Relaxed surfaces of GdNiO3 (Pnma)

Miller indices refer to the conventional cell with roughly a = 5.5 Å, b = 7.5 Å, c = 5.2 Å. A slab's termination, or an adsorbate's site, needn't be the most stable one. Unless it was free, the lattice is the bulk crystal's, which may come from another functional.

A (121) slab with Cl added as an adsorbate (1 Cl, 12 Gd, 12 Ni and 36 O atoms, net moment 95.6 μB), relaxed in RPBE with the first 35 atoms held:
61
Lattice="7.7523 0 0 -0.4392 10.84 0 0 0 23.1323" pbc="T T F"
O 3.815 1.623 6.623
O -0.098 3.508 6.632
O 7.383 9.062 6.645
O 3.983 6.976 6.693
O 1.985 5.155 7.027
Gd 1.954 2.743 7.37
Gd 5.697 2.722 7.471
Ni 4.113 0.054 7.638
Ni 0.138 5.105 7.619
O 6.079 0.436 7.661
Ni 3.799 5.421 7.701
Gd 2.13 7.942 7.662
O 1.812 10.216 7.709
Ni -0.141 10.536 7.655
Gd 5.887 7.781 7.76
O 5.842 5.233 7.971
O 0.248 6.843 8.396
O 4.153 9.187 8.528
O 3.627 3.716 8.59
O 0.735 1.347 8.701
O 3.269 6.544 9.23
O 0.515 4.147 9.316
O 3.85 0.904 9.418
O 7.299 9.56 9.36
O 6.002 2.571 9.741
Gd 5.95 0.082 10.022
O 5.831 7.397 10.203
Ni 0.22 2.551 10.316
Ni 4.096 2.551 10.316
Ni 0 7.971 10.316
Ni 3.876 7.971 10.316
Gd 1.478 10.822 10.251
Gd 6.274 5.119 10.381
O 1.922 8.544 10.429
Gd 2.242 5.019 10.611
O 2.197 2.521 10.905
O 4.334 4.216 11.186
O 7.685 0.947 11.292
O 0.45 6.369 11.254
O 4.44 9.456 11.443
O 4.602 1.385 12.037
O 7.412 3.731 11.974
O 3.595 6.787 12.023
O -0.213 9.055 12.138
O 1.896 10.647 12.593
Ni 4.117 5.102 12.921
O 5.945 5.775 12.853
Gd 1.886 8.148 12.861
Ni -0.08 10.798 12.938
O 2.121 4.681 12.951
Ni 0.127 5.394 12.957
Gd 5.637 8.051 12.963
Ni 3.945 10.534 13.027
Gd 2.55 2.373 13.227
Gd 6.222 2.254 13.378
O 5.89 10.644 13.546
O 4.434 3.636 13.943
O 3.772 8.892 13.935
O 0.565 1.539 13.951
O 0.36 6.867 13.963
Cl 4.067 0.859 15.074

A (121) slab with Cl added as an adsorbate (1 Cl, 12 Gd, 12 Ni and 36 O atoms, net moment 95.2 μB), relaxed in RPBE with the first 35 atoms held:
61
Lattice="7.7523 0 0 -0.4392 10.84 0 0 0 23.1323" pbc="T T F"
O 3.815 1.623 6.623
O -0.098 3.508 6.632
O 7.383 9.062 6.645
O 3.983 6.976 6.693
O 1.985 5.155 7.027
Gd 1.954 2.743 7.37
Gd 5.697 2.722 7.471
Ni 4.113 0.054 7.638
Ni 0.138 5.105 7.619
O 6.079 0.436 7.661
Ni 3.799 5.421 7.701
Gd 2.13 7.942 7.662
O 1.812 10.216 7.709
Ni -0.141 10.536 7.655
Gd 5.887 7.781 7.76
O 5.842 5.233 7.971
O 0.248 6.843 8.396
O 4.153 9.187 8.528
O 3.627 3.716 8.59
O 0.735 1.347 8.701
O 3.269 6.544 9.23
O 0.515 4.147 9.316
O 3.85 0.904 9.418
O 7.299 9.56 9.36
O 6.002 2.571 9.741
Gd 5.95 0.082 10.022
O 5.831 7.397 10.203
Ni 0.22 2.551 10.316
Ni 4.096 2.551 10.316
Ni 0 7.971 10.316
Ni 3.876 7.971 10.316
Gd 1.478 10.822 10.251
Gd 6.274 5.119 10.381
O 1.922 8.544 10.429
Gd 2.242 5.019 10.611
O 2.186 2.533 10.894
O 4.337 4.205 11.191
O 7.686 0.951 11.297
O 0.428 6.34 11.342
O 4.479 9.411 11.392
O 7.454 3.735 11.943
O 4.555 1.427 12.098
O 3.592 6.796 12.055
O -0.246 9.111 12.116
O 1.919 10.67 12.624
O 5.881 5.763 12.794
O 2.187 4.715 12.926
Gd 1.851 8.176 12.856
Ni 3.956 10.539 12.915
Ni 4.086 5.068 12.959
Gd 5.674 8.048 13.001
Ni -0.123 10.819 12.953
Ni 0.037 5.445 13.052
Gd 2.481 2.428 13.174
Gd 6.301 2.399 13.385
O 5.786 10.752 13.575
O 0.167 7.091 13.907
O 3.768 8.989 13.926
O 0.578 1.48 13.986
O 4.345 3.532 13.985
Cl 7.572 4.367 15.03

A (121) slab with CO added as an adsorbate (1 C, 16 Gd, 16 Ni and 49 O atoms, net moment 127.2 μB), relaxed in RPBE with the first 40 atoms held:
82
Lattice="7.7523 0 0 -0.4392 10.84 0 0 0 27.8339" pbc="T T F"
O 0.024 8.264 7.233
O 7.023 9.479 7.254
O 3.857 1.743 7.598
O 0.105 3.537 7.713
O 3.932 6.98 7.763
Gd 5.741 2.772 8.435
Ni 4.118 0.12 8.584
O 6.07 0.526 8.64
Gd 2.024 2.607 8.589
O 1.745 10.368 8.603
Ni -0.258 10.695 8.585
Gd 5.933 7.833 8.687
Gd 2.101 8.091 8.709
Ni 0.051 5.06 8.775
O 5.872 5.234 8.834
Ni 3.999 5.537 8.873
O 0.222 6.811 9.478
O 4.133 9.234 9.482
O 3.676 3.809 9.64
O 0.64 1.344 9.787
O 3.12 6.499 10.156
O 7.19 9.478 10.17
O 0.704 4.157 10.266
O 3.817 0.99 10.353
O 6.03 2.666 10.715
Gd 5.914 0.083 11.034
O 5.788 7.334 11.155
Ni -0.046 7.9 11.219
Ni 3.844 7.985 11.232
O 1.854 8.544 11.193
Gd 1.458 10.82 11.172
Ni 4.151 2.619 11.322
Ni 0.236 2.535 11.353
Gd 6.348 5.096 11.447
Gd 2.308 5.015 11.699
O 2.235 2.554 11.875
O 4.418 4.259 12.347
O 7.649 0.863 12.403
O 0.495 6.344 12.355
O 4.344 9.48 12.422
O 4.634 1.479 12.91
O 7.495 3.705 12.918
O 3.59 6.827 12.972
O -0.309 8.918 12.986
O 1.871 10.628 13.464
Gd 1.828 8.185 13.669
Gd 5.49 8.082 13.944
Ni -0.051 10.565 13.998
Ni 3.873 10.642 13.978
Gd 2.63 2.364 14.147
O 2.213 4.631 14.144
Ni 0.232 5.205 14.1
Ni 4.105 5.286 14.122
O 6.029 5.85 14.22
Gd 6.354 2.268 14.292
O 5.833 10.558 14.594
O 0.721 1.347 14.995
O 3.557 8.947 15.068
O 4.622 3.708 15.161
O 0.954 6.68 15.161
O 3.901 1.012 15.508
O 0.474 9.385 15.627
O -0.082 3.96 15.875
O 3.78 6.371 15.915
Ni 0.088 7.69 16.425
O 6.022 8.016 16.476
Gd 1.947 5.065 16.626
O 6.169 1.834 16.666
Ni 4.34 2.502 16.731
O 2.308 2.752 16.75
Gd 5.856 5.422 16.652
Gd 1.938 10.75 16.732
Ni 0.321 2.235 16.757
Ni 3.715 8.114 16.774
Gd 5.954 10.397 16.877
O 0.122 6.253 17.55
O 3.813 9.827 17.646
O 0.513 0.604 17.744
O 4.823 3.692 18.07
O 4.044 4.877 18.145
C 3.515 7.64 18.482
O 3.348 7.522 19.614

A (121) slab with CO added as an adsorbate (1 C, 16 Gd, 16 Ni and 49 O atoms, net moment 127.7 μB), relaxed in RPBE with the first 40 atoms held:
82
Lattice="7.7523 0 0 -0.4392 10.84 0 0 0 27.8339" pbc="T T F"
O 0.024 8.264 7.233
O 7.023 9.479 7.254
O 3.857 1.743 7.598
O 0.105 3.537 7.713
O 3.932 6.98 7.763
Gd 5.741 2.772 8.435
Ni 4.118 0.12 8.584
O 6.07 0.526 8.64
Gd 2.024 2.607 8.589
O 1.745 10.368 8.603
Ni -0.258 10.695 8.585
Gd 5.933 7.833 8.687
Gd 2.101 8.091 8.709
Ni 0.051 5.06 8.775
O 5.872 5.234 8.834
Ni 3.999 5.537 8.873
O 0.222 6.811 9.478
O 4.133 9.234 9.482
O 3.676 3.809 9.64
O 0.64 1.344 9.787
O 3.12 6.499 10.156
O 7.19 9.478 10.17
O 0.704 4.157 10.266
O 3.817 0.99 10.353
O 6.03 2.666 10.715
Gd 5.914 0.083 11.034
O 5.788 7.334 11.155
Ni -0.046 7.9 11.219
Ni 3.844 7.985 11.232
O 1.854 8.544 11.193
Gd 1.458 10.82 11.172
Ni 4.151 2.619 11.322
Ni 0.236 2.535 11.353
Gd 6.348 5.096 11.447
Gd 2.308 5.015 11.699
O 2.235 2.554 11.875
O 4.418 4.259 12.347
O 7.649 0.863 12.403
O 0.495 6.344 12.355
O 4.344 9.48 12.422
O 4.63 1.449 12.931
O 7.505 3.712 12.895
O 3.596 6.831 12.99
O -0.296 8.931 13.038
O 1.877 10.62 13.467
Gd 1.828 8.186 13.643
Gd 5.511 8.089 13.899
Ni -0.031 10.569 14.049
Ni 3.863 10.621 14.013
O 2.213 4.638 14.143
Ni 0.237 5.224 14.076
Ni 4.12 5.241 14.142
Gd 2.643 2.345 14.158
O 6.039 5.839 14.235
Gd 6.37 2.245 14.257
O 5.833 10.518 14.636
O 0.715 1.372 14.958
O 3.512 8.938 15.052
O 4.631 3.609 15.169
O 0.951 6.729 15.166
O 3.869 0.966 15.577
O -0.084 3.993 15.797
O 0.474 9.454 15.828
O 3.849 6.276 16.139
Ni 0.114 7.714 16.488
O 5.974 7.946 16.479
O 6.269 1.855 16.6
Gd 1.899 5.104 16.566
Gd 5.972 5.369 16.593
Ni 0.379 2.272 16.711
Ni 4.316 2.514 16.729
O 2.235 2.859 16.668
Ni 4.025 8.097 16.656
Gd 6.075 10.467 16.928
Gd 2.092 10.739 16.987
O 0.129 6.214 17.561
O 3.996 9.632 17.652
O 0.609 0.715 17.784
O 4.606 3.888 18.077
O 4.139 1.775 18.508
C 4.393 2.957 19.076
O 4.432 3.215 20.26

A (121) slab (16 Gd, 16 Ni and 48 O atoms, net moment 127.3 μB), relaxed in RPBE with the first 40 atoms held:
80
Lattice="7.7523 0 0 -0.4392 10.84 0 0 0 27.8339" pbc="T T F"
O 0.024 8.264 7.233
O 7.023 9.479 7.254
O 3.857 1.743 7.598
O 0.105 3.537 7.713
O 3.932 6.98 7.763
Gd 5.741 2.772 8.435
Ni 4.118 0.12 8.584
O 6.07 0.526 8.64
Gd 2.024 2.607 8.589
O 1.745 10.368 8.603
Ni -0.258 10.695 8.585
Gd 5.933 7.833 8.687
Gd 2.101 8.091 8.709
Ni 0.051 5.06 8.775
O 5.872 5.234 8.834
Ni 3.999 5.537 8.873
O 0.222 6.811 9.478
O 4.133 9.234 9.482
O 3.676 3.809 9.64
O 0.64 1.344 9.787
O 3.12 6.499 10.156
O 7.19 9.478 10.17
O 0.704 4.157 10.266
O 3.817 0.99 10.353
O 6.03 2.666 10.715
Gd 5.914 0.083 11.034
O 5.788 7.334 11.155
Ni -0.046 7.9 11.219
Ni 3.844 7.985 11.232
O 1.854 8.544 11.193
Gd 1.458 10.82 11.172
Ni 4.151 2.619 11.322
Ni 0.236 2.535 11.353
Gd 6.348 5.096 11.447
Gd 2.308 5.015 11.699
O 2.235 2.554 11.875
O 4.418 4.259 12.347
O 7.649 0.863 12.403
O 0.495 6.344 12.355
O 4.344 9.48 12.422
O 4.637 1.476 12.93
O 7.503 3.7 12.914
O 3.601 6.834 12.981
O -0.322 8.921 12.989
O 1.857 10.623 13.46
Gd 1.789 8.164 13.635
Gd 5.5 8.083 13.89
Ni -0.055 10.56 14.013
Ni 3.861 10.644 13.981
O 2.236 4.634 14.142
Ni 0.251 5.195 14.103
Ni 4.139 5.279 14.118
Gd 2.638 2.359 14.161
O 6.063 5.846 14.184
Gd 6.373 2.256 14.301
O 5.823 10.515 14.62
O 0.718 1.351 14.98
O 3.398 9.022 15.065
O 4.66 3.701 15.164
O 0.974 6.68 15.177
O 3.896 0.997 15.545
O 0.422 9.371 15.693
O -0.039 3.947 15.855
O 3.87 6.373 15.864
Ni 0.096 7.647 16.46
O 5.975 7.95 16.501
Gd 1.992 5.091 16.628
Gd 5.914 5.352 16.648
Ni 4.041 8.123 16.565
O 6.218 1.816 16.695
Ni 0.415 2.22 16.749
Ni 4.353 2.491 16.746
O 2.349 2.813 16.732
Gd 2.071 10.577 16.745
Gd 6.104 10.41 16.903
O 0.163 6.204 17.572
O 3.986 9.649 17.624
O 0.676 0.597 17.735
O 4.825 3.704 18.081
O 4.071 4.917 18.105

A (201) slab (20 Gd, 20 Ni and 60 O atoms, net moment 160 μB), relaxed in r2SCAN with the first 32 atoms held:
100
Lattice="7.4814 0 0 0 11.8342 0 0 0 27.3448" pbc="T T F"
O 4.083 0.232 11.701
O 7.139 0.232 11.701
O 5.611 2.488 11.753
Gd 1.87 7.959 11.779
O 4.083 6.594 11.933
O 7.139 6.594 11.933
Gd 5.611 4.686 12.383
O 5.611 9.912 12.538
Ni 0 10.375 12.651
Ni 3.741 10.375 12.651
O 1.87 10.838 12.764
Gd 1.87 4.23 12.919
O 0.343 2.322 13.369
O 3.398 2.322 13.369
Gd 5.611 0.957 13.522
O 1.87 6.427 13.548
O 0.343 8.684 13.601
O 3.398 8.684 13.601
Ni 0 6.785 13.863
Ni 3.741 6.785 13.863
O 4.083 4.887 14.125
O 7.139 4.887 14.125
Gd 1.87 0.78 14.203
O 5.611 7.143 14.177
O 4.083 11.249 14.357
O 7.139 11.249 14.357
Gd 5.611 9.341 14.807
O 5.611 2.733 14.962
Ni 0 3.196 15.075
Ni 3.741 3.196 15.075
O 1.87 3.659 15.188
Gd 1.87 8.884 15.343
O 5.611 1.329 7.644
O 1.87 1.605 7.816
Ni 0.065 1.059 7.944
Ni 3.675 1.059 7.944
Gd 1.87 6.749 8.295
O 0.287 4.833 8.53
O 3.454 4.833 8.53
O 1.87 8.982 8.565
Gd 5.611 3.592 8.724
O 0.187 11.23 8.879
O 3.553 11.23 8.879
Ni 0.043 9.341 9.049
Ni 3.697 9.341 9.049
O 3.912 7.47 9.227
O 7.31 7.47 9.227
O 5.611 9.656 9.3
Gd 1.87 3.334 9.363
O 4.059 2.068 9.564
O 7.163 2.068 9.564
Gd 5.611 0.056 9.879
O 5.611 5.291 10.16
Ni 3.748 5.712 10.233
Ni 7.474 5.712 10.233
O 1.87 6.112 10.397
Gd 1.87 11.39 10.448
Gd 5.611 8.104 10.966
O 0.359 9.497 10.991
O 3.382 9.497 10.991
O 1.87 1.767 11.119
O 0.319 4.018 11.225
O 3.421 4.018 11.225
Ni 0.004 2.137 11.456
Ni 3.737 2.137 11.456
O 0.328 6.98 15.81
O 3.412 6.98 15.81
Gd 5.611 5.617 15.897
O 0.399 1.513 16.022
O 3.342 1.513 16.022
O 1.87 11.034 16.044
Ni 0.009 11.46 16.311
Ni 3.732 11.46 16.311
O 4.077 9.54 16.547
O 7.145 9.54 16.547
O 5.611 -0.001 16.643
O 4.089 4.108 16.699
O 7.133 4.108 16.699
Gd 1.87 5.484 16.724
O 5.611 7.447 17.314
Gd 5.611 2.206 17.369
Ni 3.754 7.84 17.492
Ni 7.468 7.84 17.492
O 1.87 8.221 17.532
Gd 1.87 1.698 17.92
O 0.325 11.571 18.232
O 3.415 11.571 18.232
Gd 5.611 10.222 18.294
O 1.87 3.964 18.381
O 0.185 6.158 18.492
O 3.556 6.158 18.492
Ni 3.784 4.256 18.593
Ni 7.439 4.256 18.593
Gd 1.87 10.009 18.718
O 3.897 2.471 18.824
O 7.325 2.471 18.824
O 5.611 4.611 19.035
O 4.072 8.744 19.171
O 7.15 8.744 19.171
Gd 5.611 6.823 19.425

A (111) slab (16 Gd, 16 Ni and 48 O atoms, net moment 128 μB), relaxed in r2SCAN with the first 31 atoms held:
80
Lattice="7.5775 0 0 3.6349 8.3846 0 0 0 28.9048" pbc="T T F"
Gd 10.004 5.699 12.239
Gd 6.107 5.648 12.341
O 7.647 1.402 12.446
O 2.19 3.113 12.447
O 4.379 7.145 12.765
Ni 4.096 3.257 12.922
Ni 7.885 3.257 12.922
O 7.449 7.754 13.08
O 6.002 3.401 13.398
O 8.124 5.112 13.399
Gd 2.086 0.867 13.504
Gd 5.766 0.815 13.606
O 3.694 4.811 13.995
O 9.768 7.063 14.446
O 3.814 2.095 14.459
Ni 4.096 6.595 14.611
Ni 7.885 6.595 14.611
O 8.321 2.71 14.763
O 6.002 6.127 14.777
O 4.499 8.379 15.228
Gd 6.37 3.99 15.617
Gd 2.472 3.938 15.718
O 6.133 1.404 15.825
O 7.647 8.077 15.824
O 8.321 5.436 16.143
Ni 4.25 1.548 16.3
Ni 8.039 1.548 16.3
O 3.814 6.045 16.457
O 2.368 1.692 16.775
O 4.489 3.403 16.776
Gd 9.664 7.542 16.882
O 5.89 1.322 7.701
Ni 3.99 1.608 7.937
Ni 7.756 1.658 7.927
O 2.066 1.118 7.958
O 7.917 6.305 8.142
O 8.043 3.405 8.564
Gd 6.108 7.416 8.909
Gd 9.593 7.474 9.03
O 3.768 3.157 9.065
O 5.81 4.894 9.087
O 4.287 0.481 9.505
Ni 7.715 5.009 9.51
Ni 3.997 4.951 9.59
O 7.469 1.012 9.758
O 4.116 6.809 9.834
Gd 5.798 2.632 10.026
O 9.657 5.143 9.966
Gd 1.866 2.582 10.155
O 7.333 6.539 10.666
O 2.174 0.385 11.065
O 7.454 3.851 11.065
Ni 3.948 8.292 11.23
Ni 7.709 8.328 11.289
O 4.371 4.434 11.448
O 9.634 7.829 11.399
O 4.539 1.734 11.837
Gd 5.777 7.505 16.933
O 7.558 3.058 17.394
O 0.219 0.336 17.718
O 6.106 5.375 17.785
Ni 8.035 4.824 17.96
Ni 4.261 4.901 18.014
O 4.764 0.978 18.117
O 2.407 4.42 18.238
O 8.403 6.648 18.549
Gd 2.803 2.216 19.082
O 6.17 8.094 19.207
O 4.059 6.432 19.312
Gd 6.359 2.255 19.36
Ni 4.234 8.298 19.538
O 4.66 3.929 19.584
Ni 8.107 8.239 19.665
O 7.783 4.331 19.809
Gd 6.202 5.876 20.049
O 0.838 1.621 20.065
O 9.996 8.249 20.09
Gd 9.615 5.849 20.223
O 4.345 1.443 20.512
O 7.884 6.966 21.064

A (201) slab (20 Gd, 20 Ni and 60 O atoms, net moment 164 μB), relaxed in r2SCAN:
100
Lattice="7.4814 0 0 0 11.8342 0 0 0 27.4997" pbc="T T F"
O 2.183 2.146 7.294
Ni 3.156 0.977 7.985
Gd 1.846 6.804 8.162
O 0.265 4.904 8.414
O 3.438 4.918 8.441
O 1.862 9.006 8.471
O 3.589 11.234 8.567
Gd 5.656 3.749 8.725
O 0.232 11.174 8.791
Ni 3.694 9.361 8.943
Ni 0.06 9.369 8.985
O 3.914 7.489 9.123
O 7.288 7.481 9.099
O 4.234 1.985 9.194
Gd 1.815 3.417 9.205
O 5.629 9.697 9.184
O 7.102 2.137 9.417
Gd 5.773 0.12 9.691
O 5.591 5.392 10.086
Ni 0.002 5.781 10.13
Ni 3.718 5.763 10.124
O 1.874 6.177 10.269
Gd 1.822 11.377 10.375
Gd 5.609 8.123 10.825
O 1.863 1.792 10.869
O 0.357 9.491 10.915
O 3.356 9.534 10.866
O 3.402 4.047 11.048
O 0.322 4.083 11.106
Ni 3.757 2.139 11.257
Ni 7.478 2.194 11.29
O 4.146 0.244 11.502
O 7.137 0.268 11.539
O 5.634 2.563 11.619
Gd 1.882 7.976 11.717
O 4.061 6.637 11.792
O 7.156 6.646 11.801
Gd 5.611 4.736 12.306
O 5.605 9.877 12.401
Ni 3.76 10.409 12.521
Ni 7.467 10.396 12.546
O 1.881 10.883 12.66
Gd 1.885 4.229 12.833
O 0.377 2.301 13.232
Gd 5.612 0.963 13.341
O 3.388 2.304 13.271
O 1.868 6.442 13.449
O 0.331 8.696 13.512
O 3.405 8.692 13.496
Ni 7.479 6.785 13.749
Ni 3.738 6.785 13.751
O 4.072 4.875 13.987
O 7.145 4.878 14.004
O 5.609 7.129 14.05
Gd 1.871 0.773 14.159
O 7.128 11.267 14.228
O 4.118 11.27 14.268
Gd 5.626 9.341 14.667
O 5.621 2.688 14.84
Ni 0.02 3.161 14.978
Ni 3.727 3.175 14.953
O 1.865 3.693 15.098
Gd 1.871 8.835 15.194
O 0.321 6.933 15.708
O 3.415 6.925 15.699
Gd 5.622 5.595 15.783
O 1.893 11.008 15.88
O 0.405 1.493 15.998
O 3.397 1.468 15.961
Ni 0.016 11.431 16.243
Ni 3.737 11.377 16.21
O 4.062 9.487 16.393
O 7.142 9.523 16.452
O 7.097 4.037 16.634
O 4.097 4.079 16.585
O 5.603 11.779 16.63
Gd 1.869 5.448 16.675
Gd 5.562 2.194 17.124
O 5.615 7.394 17.23
Ni 3.743 7.79 17.37
Ni 7.459 7.808 17.376
O 1.85 8.179 17.414
Gd 2.033 1.616 17.809
O 3.361 11.434 18.082
O 1.889 3.874 18.316
Gd 5.556 10.154 18.294
O 0.494 11.586 18.306
O 0.174 6.081 18.376
O 3.547 6.089 18.401
Ni 3.801 4.202 18.515
Ni 7.435 4.209 18.557
O 3.973 2.396 18.709
Gd 1.915 9.822 18.775
O 7.329 2.337 18.932
O 5.603 4.565 19.029
O 4.005 8.667 19.086
O 7.179 8.653 19.059
Gd 5.586 6.766 19.337
Ni 6.897 0.759 19.514
O 5.924 11.424 20.205

A (031) slab (20 Gd, 20 Ni and 60 O atoms, net moment 160 μB), relaxed in r2SCAN:
100
Lattice="5.4658 0 0 0 17.4316 0 0 0 26.6422" pbc="T T F"
Ni 2.593 16.298 7.942
O 0.141 2.017 8.433
Gd 2.344 2.576 8.434
O 2.609 10.713 8.414
O 0.928 15.831 8.36
O 1.716 7.025 8.538
Gd 0.397 11.151 8.518
O 4.127 6.744 8.644
O 3.966 15.463 8.792
O 2.872 0.461 8.926
O 1.165 4.47 8.903
O 1.527 13.229 8.904
Ni 5.439 14.29 8.904
Ni 2.781 5.644 8.964
O 3.801 4.018 9.273
O 5.375 9.132 9.287
O 4.472 12.73 9.266
Gd 3.049 8.673 9.371
Gd 5.151 0.024 9.453
Ni 0.001 3.264 9.877
Ni 2.769 11.941 9.869
Gd 0.267 6.526 10.167
Gd 2.436 15.061 10.545
O 1.611 2.448 10.628
O 1.095 11.087 10.701
O 2.559 5.96 10.796
O 0.162 14.671 10.823
O 4.405 1.978 10.87
O 3.871 10.65 10.921
Ni 2.755 0.835 11.027
Ni 5.438 9.535 11.095
O 1.627 8.467 11.214
O 1.118 17.142 11.2
O 5.355 4.479 11.326
O 4.334 7.982 11.428
O 2.839 13.074 11.427
O 3.877 16.687 11.431
Gd 3.113 3.955 11.681
Gd 5.116 12.626 11.705
Ni 2.703 7.198 12.193
Ni 0.019 15.906 12.211
Gd 0.361 1.704 12.712
Gd 2.397 10.447 12.726
O 0.125 9.911 12.949
O 2.629 1.234 12.977
O 1.151 6.401 12.999
O 1.636 15.117 12.977
O 3.832 5.937 13.148
O 4.367 14.67 13.192
Ni 0.022 4.839 13.261
Ni 2.755 13.509 13.382
O 1.635 3.678 13.451
O 1.099 12.411 13.494
O 3.883 11.947 13.643
O 4.369 3.231 13.665
O 2.858 8.438 13.693
O 5.362 17.114 13.666
Gd 5.13 7.902 13.916
Gd 3.094 16.644 13.93
Ni 2.752 2.443 14.431
Ni 5.436 11.151 14.449
Gd 2.383 5.722 14.937
Gd 0.38 14.393 14.961
O 1.144 1.662 15.211
O 0.106 5.274 15.215
O 1.601 10.366 15.214
O 2.622 13.869 15.317
O 3.851 1.206 15.442
O 4.36 9.881 15.428
Ni 2.705 8.813 15.547
Ni 0.022 0.082 15.615
O 1.138 7.698 15.721
O 2.895 3.678 15.82
O 5.292 12.389 15.846
O 1.672 16.37 15.772
O 3.828 7.262 15.942
O 4.344 15.9 16.014
Gd 5.169 3.287 16.097
Gd 3 11.823 16.476
Ni 0.036 6.408 16.774
Ni 2.734 15.084 16.765
Gd 2.419 0.893 17.189
Gd 0.316 9.676 17.271
O 1.739 5.619 17.376
O 2.642 9.216 17.355
O 1.068 14.331 17.369
O 0.139 0.456 17.717
Ni 2.706 4.059 17.738
O 4.26 5.119 17.738
Ni 0.048 12.705 17.678
O 3.898 13.879 17.739
O 1.233 2.885 17.85
O 1.394 11.605 17.998
Gd 3.13 7.197 18.124
O 4.449 11.323 18.105
O 5.342 7.636 18.229
Gd 5.077 15.772 18.208
O 2.874 16.332 18.209
O 3.661 2.518 18.283
Ni 5.326 2.05 18.7

A (112) slab (20 Gd, 20 Ni and 60 O atoms, net moment 162 μB), relaxed in r2SCAN with the first 36 atoms held:
100
Lattice="9.2653 0 0 -2.8166 10.2692 0 0 0 26.3063" pbc="T T F"
O 6.722 2.329 11.153
Gd 4.532 9.272 11.221
O 0.931 6.759 11.572
Ni 3.02 3.467 11.711
Ni 1.612 8.602 11.711
O 5.11 0.176 11.85
Gd -1.308 7.932 12.201
O -0.681 4.606 12.269
O 1.031 0.085 12.488
Gd -0.304 2.321 12.484
O 3.398 5.21 12.493
O 3.189 7.969 12.626
O 4.464 2.677 12.72
Ni 6.041 1.571 12.839
Ni 4.633 6.705 12.839
O 7.618 0.465 12.958
O 6.076 5.441 13.052
Gd 3.121 0.82 13.193
O 1.786 3.057 13.19
O 5.867 8.201 13.184
O 0.681 8.805 13.409
Gd 1.308 5.479 13.476
O 6.972 2.966 13.828
Ni 7.653 4.809 13.967
Ni 6.245 9.943 13.967
O -0.931 6.651 14.105
O 5.36 0.812 14.524
Gd 4.733 4.138 14.457
O 0.174 1.416 14.749
O 4.255 6.56 14.743
Gd 2.92 8.797 14.74
O -0.035 4.176 14.881
O -1.577 9.152 14.975
Ni 1.408 2.912 15.094
Ni 0 8.046 15.094
O 1.577 6.94 15.213
O -0.397 2.1 7.875
Gd -1.43 5.376 8.001
O -1.846 7.659 7.96
O 3.664 2.463 8.092
O 1.754 9.889 8.123
O 2.948 4.814 8.202
Gd 6.231 10.095 8.179
O 4.835 8.179 8.343
Ni 4.545 3.999 8.443
O 6.188 2.952 8.54
Ni 3.291 9.095 8.521
O 5.786 5.534 8.75
O 1.838 0.317 8.751
Gd 0.173 8.459 8.832
Gd 1.61 2.809 8.893
O 0.532 6.129 8.876
O 7.036 0.331 9.254
Ni 7.733 2.235 9.425
Ni 6.149 7.306 9.402
Gd 4.819 1.38 9.671
O -0.965 4.043 9.678
O 2.49 8.282 9.958
Gd 2.883 6.002 10.066
O 6.594 8.996 10.222
O 4.233 3.893 10.338
O -0.013 1.513 10.363
O -1.674 6.502 10.407
Ni 1.417 0.27 10.611
Ni -0.011 5.396 10.611
O 1.569 4.218 10.732
O 4.947 6.918 10.843
O 2.709 1.762 10.888
O 0.017 9.258 10.861
Gd 6.306 4.58 10.974
O 5.014 9.542 15.347
O 2.865 1.639 15.369
Gd 6.322 7.292 15.368
O 2.65 4.399 15.503
O 6.714 5.049 15.588
Gd 7.307 1.675 15.717
O 0.914 9.404 16.101
Ni 4.465 1.017 16.273
Ni 3.092 6.175 16.323
O 5.163 2.942 16.429
O -0.629 7.239 16.694
Gd 1.636 0.223 16.902
Gd -0.177 4.993 16.937
O 3.363 8.023 16.957
O 6.084 0.369 17.175
O 1.014 2.778 17.3
Ni 6.144 4.406 17.336
Ni 4.63 9.368 17.283
O 7.639 3.266 17.405
O 4.538 5.282 17.399
O 5.997 8.145 17.435
Gd 3.17 3.458 17.542
O 8.726 0.412 17.737
O 3.468 1.221 17.839
O 1.793 5.818 17.783
Gd 1.295 8.063 17.86
Ni -0.486 2.124 18.249
Ni -1.826 7.492 18.238
O 7.256 5.644 18.317
O -0.673 8.817 18.707
